Relaxed point defects in SmPdAl (P-62m)

Each is one defect in a periodic cell, named by the atoms that it adds and removes. Nearby atoms may have rearranged, and its site needn't be the most stable one. Unless it was free, the lattice is the bulk crystal's, which may come from another functional.

One interstitial H atom (Al6HPd6Sm6, net moment 0.8 μB), relaxed in r2SCAN with the lattice free:
19
Lattice="3.5858 6.2108 0.0001 3.5858 -6.2108 -0.0001 0 0.0001 -8.3969" pbc="T T T"
H 3.586 -2.079 -8.38
Sm 2.955 0.05 -8.38
Sm 5.644 2.52 -8.38
Sm 2.16 3.615 -8.38
Pd 3.586 6.202 -8.38
Pd 3.586 -2.079 -6.318
Al 5.528 -0.008 -6.27
Al 0.824 1.415 -6.27
Pd 3.586 2.062 -6.252
Al 4.408 4.777 -6.27
Sm 2.116 -3.609 -4.182
Sm 5.647 -2.587 -4.182
Sm 2.996 -0.041 -4.182
Pd 3.586 6.202 -4.182
Al 5.528 -0.008 -2.093
Al 0.824 1.415 -2.093
Pd 3.586 2.062 -2.111
Al 4.408 4.777 -2.093
Pd 3.586 -2.079 -2.045
